Relaxed structures: amorphous Si37Al35La28 oxide

A learned potential made each cell by melting and quenching, and DFT then relaxed it at 0 K.

A cell of the glass, with its volume free (Al14La10O64Si14), relaxed in r2SCAN+rVV10:
102
Lattice="11.0203 0 0 0 11.0203 0 0 0 11.0203" pbc="T T T"
Si 0.593 9.817 0.195
Si 4.012 6.342 0.397
O 10.956 2.391 0.453
Al 10.233 4.678 0.483
Si 6.907 10.786 0.521
La 4.804 2.209 0.608
La 7.611 7.306 0.614
O 5.261 7.355 0.718
O 5.287 10.819 0.709
Al 9.03 1.899 0.927
O 9.845 6.3 0.861
O 2.601 2.472 1.131
O 10.585 8.935 1.082
O 7.391 1.177 1.192
O 8.767 3.712 1.313
O 1.628 10.48 1.263
O 7.48 9.541 1.37
Si 1.132 2.913 1.458
O 0.745 4.543 1.497
La 3.947 9.216 1.687
O 3.253 6.129 1.792
Al 10.363 7.496 2.003
O 5.978 3.583 2.107
Si 7.486 4.054 2.373
O 9.608 1.321 2.58
O 7.4 5.642 2.587
O 0.738 2.53 3.001
O 8.994 7.861 3.025
O 0.558 6.918 3.201
Al 0.779 5.101 3.258
La 8.741 10.153 3.273
O 4.873 7.93 3.422
O 3.637 10.776 3.389
La 1.561 0.347 3.463
Al 10.003 2.759 3.645
La 4.685 5.501 3.562
O 8.022 3.156 3.747
O 10.234 4.547 3.807
O 0.24 9.465 3.992
O 2.17 4.607 4.158
O 6.549 9.868 4.316
O 3.96 2.707 4.397
Si 0.667 7.992 4.533
Si 5.604 8.589 4.713
La 8.435 6.324 4.785
O 6.369 4.711 4.973
O 2.196 7.864 4.98
La 4.999 0.646 5.227
Si 2.858 3.543 5.22
Si 7.266 3.446 5.262
O 10.316 2.323 5.395
O 6.343 7.349 5.441
O 8.83 0.233 5.475
O 10.652 7.456 5.652
O 4.476 9.205 5.751
O 6.705 2.195 6.049
O 1.981 2.557 6.14
O 8.54 4.093 6.094
O 3.664 4.705 6.109
Al 3.115 8.307 6.37
O 8.397 8.841 6.359
Si 9.982 3.511 6.532
Si 7.98 10.365 6.571
Al 10.006 0.922 6.672
O 0.013 4.602 6.975
O 6.497 10.689 7.037
O 0.555 0.268 7.11
O 3.584 0.643 7.15
Al 9.735 7.871 7.11
O 8.627 6.533 7.232
O 3.875 7.046 7.383
Al 1.898 1.437 7.545
Si 3.699 5.428 7.56
O 2.057 8.859 7.649
O 9.683 2.406 7.74
La 6.693 7.456 7.946
O 8.905 10.961 7.862
O 5.109 4.96 8.25
O 10.422 8.949 8.278
O 2.408 5.096 8.431
Al 0.881 4.351 8.48
Al 0.866 9.985 8.473
La 7.107 1.627 8.608
Si 3.816 0.07 8.716
O 1.068 2.58 8.707
O 2.188 0.256 9.033
O 4.212 9.543 9.057
Al 2.892 8.361 9.178
O 4.8 1.148 9.399
Al 9.087 9.855 9.359
O 8.144 8.363 9.521
Al 10.518 2.488 9.611
Si 5.764 4.762 9.746
O 10.658 4.353 9.806
O 6.85 5.926 9.85
O 6.314 3.293 10.005
O 7.539 10.752 10.048
O 1.479 9.028 10.085
O 10.615 10.64 10.149
O 8.958 1.97 10.171
O 3.203 7.066 10.243
O 4.556 4.887 10.858

A cell of the glass, with its volume free (Al13La11O64Si14), relaxed in r2SCAN+rVV10:
102
Lattice="11.08 0 0 0 11.08 0 0 0 11.08" pbc="T T T"
Si 1.856 7.826 0.119
O 8.701 1.375 0.316
O 5.149 6.232 0.59
Al 0.861 10.746 0.609
Si 7.335 2.12 0.65
O 0.673 6.95 0.752
O 3.045 5.258 1.09
La 10.415 2.948 1.161
O 2.988 8.245 1.153
O 2.572 10.739 1.271
O 0.98 1.375 1.36
O 6.321 1.115 1.463
Al 1.219 5.252 1.48
Al 9.881 6.807 1.451
O 3.698 2.214 1.639
O 7.773 3.339 1.612
O 10.701 9.971 1.562
Si 2.52 1.182 1.945
O 8.223 6.211 1.913
La 6.621 7.858 1.894
O 10.525 5.243 2.035
O 7.79 10.008 2.013
Al 4.454 5.65 2.26
Si 6.534 10.885 2.471
Al 7.741 4.745 2.642
O 5.19 10.008 2.556
O 1.365 3.716 2.748
O 9.983 7.928 2.88
O 6.03 4.924 2.952
O 4.568 7.191 3.132
Si 10.434 9.501 3.096
O 1.7 6.121 3.235
La 5.107 2.551 3.304
La 3.074 9.09 3.328
O 2.638 0.923 3.568
O 3.788 4.566 3.628
Si 2.185 4.639 3.79
O 6.774 0.61 3.87
O 0.735 9.49 3.98
O 9.524 10.556 3.987
O 8.631 4.327 4.105
O 7.326 8.013 4.332
La 10.683 6.03 4.456
Al 8.113 0.377 4.977
O 9.117 1.85 5.136
La 5.532 6.491 5.119
Al 2.772 1.173 5.294
O 1.822 4.512 5.352
O 4.399 1.781 5.494
Si 8.826 3.429 5.504
Si 8.083 8.358 5.696
O 3.917 8.242 5.823
O 2.623 10.555 5.833
O 9.524 7.629 5.888
La 0.018 10.957 5.863
O 1.329 1.928 5.957
O 10.285 4.006 6.014
O 8.342 9.933 6.089
O 0.947 6.814 6.331
O 7.14 0.83 6.501
Al 0.852 3.558 6.466
O 7.599 3.834 6.477
Al 5.439 1.065 6.716
Si 3.644 9.576 6.718
O 4.75 5.295 6.84
O 7.057 7.63 6.778
Al 10.777 7.663 7.146
O 4.907 10.509 7.085
O 0.172 9.278 7.503
La 2.793 6.161 7.63
Al 7.927 10.863 7.757
O 9.583 0.462 8.025
O 1.13 4.322 8.04
O 5.37 2.135 8.135
O 2.881 9.16 8.123
O 1.12 0.461 8.338
La 6.228 4.412 8.327
Si 6.923 7.908 8.423
O 10.354 6.984 8.647
O 7.912 9.196 8.578
O 5.369 7.855 8.741
Al 1.339 9.815 8.669
Si 10.788 0.952 9.024
O 7.697 6.561 9.059
O 7.046 0.386 9.217
Si 5.771 1.354 9.52
O 10.681 2.48 9.461
Al 0.124 4.153 9.48
O 4.168 4.886 9.514
Si 9.247 6.474 9.678
O 9.6 4.91 9.919
O 2.763 6.903 10.127
O 4.555 0.574 10.151
O 10.807 0.016 10.354
O 6.436 2.607 10.44
O 1.403 9.207 10.387
La 4.448 9.43 10.361
Si 3.845 5.754 10.8
La 8.585 10.064 10.865
O 9.259 7.474 10.982
O 6.502 9.017 11.015
O 0.855 4.274 11.065

A cell of the glass, with its volume free (Al14La10O64Si14), relaxed in r2SCAN+rVV10:
102
Lattice="11.1563 0 0 0 11.1563 0 0 0 11.1563" pbc="T T T"
Al 2.958 4.54 0.089
O 7.002 4.373 0.294
O 10.853 0.933 0.377
O 10.542 7.634 0.371
O 1.515 5.641 0.467
Si 0.556 10.731 0.617
O 1.929 3.083 0.686
Al 2.763 1.546 0.755
La 10.669 3.517 0.926
O 4.386 3.913 0.9
O 5.942 0.382 0.968
O 5.39 8.036 0.956
O 2 0.026 1.231
La 7.55 9.639 1.174
Si 5.919 4.204 1.385
Si 10.865 8.213 1.852
O 10.884 9.869 1.851
Si 1.54 6.1 2.059
O 1.244 7.726 2.137
Si 5.441 1.302 2.174
O 3.824 1.572 2.174
O 6.116 2.787 2.303
O 5.678 5.374 2.49
Al 5.599 7.14 2.451
O 2.998 5.781 2.597
O 9.773 7.651 2.829
O 10.105 2.52 2.911
O 0.382 5.275 2.869
O 7.248 7.55 2.899
O 8.537 4.678 3.016
O 8.052 10.698 3.221
Al 8.577 6.43 3.346
La 3.751 3.894 3.498
O 5.577 0.466 3.557
La 3.118 10.649 3.583
O 4.655 7.994 3.708
O 1.238 0.74 3.836
Si 9.056 3.366 3.857
La 10.177 0.236 4.118
Al 7.146 0.658 4.374
O 8.097 2.149 4.399
O 1.668 3.572 4.594
Al 0.34 4.717 4.588
Al 1.602 1.903 5.1
O 9.967 3.981 5.07
O 8.674 6.688 5.07
O 3.322 1.526 5.184
Si 4.504 7.362 5.203
O 5.704 6.189 5.284
La 7.413 8.443 5.39
O 3.117 6.651 5.487
O 2.615 9.799 5.623
O 11.025 9.801 5.565
O 4.849 3.725 5.674
O 7.867 10.8 5.796
O 0.478 5.887 5.864
O 6.025 1.163 5.955
Al 4.568 2.082 6.231
O 5.053 8.492 6.237
Si 5.772 4.922 6.342
O 0.429 1.581 6.359
Si 1.197 9.645 6.431
O 7.27 4.34 6.474
Al 1.819 6.638 6.628
Si 7.059 0.403 6.999
La 9.489 5.829 7.098
O 1.381 8.242 7.258
O 7.922 7.909 7.588
O 7.965 1.488 7.719
Al 7.865 3.228 7.714
O 5.075 5.383 7.699
O 1.415 10.736 7.674
Si 0.587 1.005 7.88
O 4.182 1.857 7.914
La 4.083 9.746 7.917
O 6.195 10.777 8.107
O 2.308 6.029 8.171
O 9.246 3.983 8.41
O 10.428 0.825 8.733
O 1.628 1.974 8.697
Al 3.775 5.376 8.784
Si 7.351 7.428 9.027
Si 3.154 2.248 9.104
O 6.779 3.342 9.089
O 7.681 5.861 9.113
O 10.417 6.888 9.097
O 5.855 7.962 9.293
O 3.254 3.831 9.521
La 1.361 7.713 9.823
O 3.475 8.781 9.848
La 6.491 1.36 9.997
Al 8.135 4.284 10.035
Al 9.604 1.015 10.251
O 3.65 1.366 10.38
O 3.873 6.094 10.418
O 8.264 7.895 10.397
Si 9.557 6.835 10.463
O 0.695 9.783 10.526
Al 4.673 7.695 10.562
O 8.275 11.071 10.646
O 8.924 2.61 10.659
O 9.403 5.326 11.022

A cell of the glass, with its volume free (Al13La11O64Si14), relaxed in r2SCAN+rVV10:
102
Lattice="11.2321 0 0 0 11.2321 0 0 0 11.2321" pbc="T T T"
O 2.01 5.341 0.123
Si 5.143 0.099 0.241
O 0.705 7.834 0.252
Al 2.219 8.858 0.471
O 5.232 7.454 0.596
Si 0.736 6.195 0.672
La 4.453 5.274 0.911
O 10.953 1.563 0.966
O 8.774 6.84 1.027
O 5.849 1.216 1.224
O 4.856 10.126 1.317
O 1.732 10.296 1.33
O 9.753 9.564 1.691
O 2.773 7.837 1.756
La 7.81 10.948 1.84
Al 5.265 8.549 1.946
O 3.204 1.353 1.962
O 0.452 6.125 2.255
Si 7.846 7.067 2.343
O 7.032 8.541 2.327
Si 2.293 0.106 2.408
Si 0.187 2.092 2.364
O 5.269 3.573 2.433
Al 4.791 1.91 2.457
O 1.133 3.346 2.472
O 6.778 5.858 2.484
O 3.333 5.607 2.938
La 11.059 8.209 2.958
O 0.918 0.759 3.118
Si 3.214 7.204 3.181
O 10.065 2.26 3.327
Al 6.375 4.461 3.489
O 4.631 7.934 3.47
O 8.854 7.293 3.588
O 3.072 10.499 3.572
O 7.768 3.487 3.913
O 5.006 1.143 4.041
O 8.117 11.093 4.062
La 1.299 4.667 4.217
O 2.007 7.425 4.273
Si 9.259 3.228 4.449
Si 4.031 11.206 4.683
La 10.466 0.282 4.877
O 10.211 4.415 4.947
O 5.552 4.918 4.923
La 7.673 8.826 5.015
O 10.708 8.978 5.177
O 5.143 10.201 5.32
O 9.128 2.152 5.708
O 3.015 0.521 5.802
La 6.915 1.106 5.869
O 1.191 2.823 5.889
O 3.081 5.611 5.931
Al 2.222 7.153 6.027
Si 4.459 4.712 6.065
O 4.019 3.154 6.226
O 8.874 10.459 6.399
Al 2.653 2.088 6.525
O 0.543 6.963 6.537
O 6.129 8.039 6.505
Si 10.548 8.014 6.519
O 9.032 7.448 6.584
Al 4.708 9.055 6.632
O 3.044 8.497 6.688
O 11.138 0.293 7.138
La 10.672 3.459 7.436
O 5.229 5.144 7.439
Si 9.942 10.544 7.593
O 6.706 0.118 7.706
O 10.674 9.061 7.861
La 7.285 6.672 8.025
O 4.48 10.068 8.063
O 2.636 1.455 8.183
O 8.318 4.32 8.243
La 2.225 10.304 8.318
O 0.903 4.478 8.636
Al 6.038 10.234 8.865
O 9.075 10.92 8.909
Al 4.711 4.796 9.036
O 6.14 8.454 9.266
O 10.264 1.916 9.51
Si 7.668 3.782 9.621
O 7.7 2.143 9.689
O 3.538 3.696 9.732
O 8.959 7.024 9.743
Si 8.902 1.075 9.833
Al 3.133 1.958 9.757
O 4.288 6.278 9.761
O 6.146 4.271 9.857
Al 1.763 4.156 10.056
O 0.583 10.818 10.071
Al 4.71 7.907 10.183
O 3.205 8.881 10.276
O 1.605 2.423 10.521
O 6.315 10.802 10.503
O 3.948 0.681 10.556
Al 0.297 1.256 10.606
La 10.055 9.294 10.681
O 8.42 4.526 10.88
Si 9.18 5.957 10.932
O 10.736 5.537 11.084
O 8.958 0.283 11.216
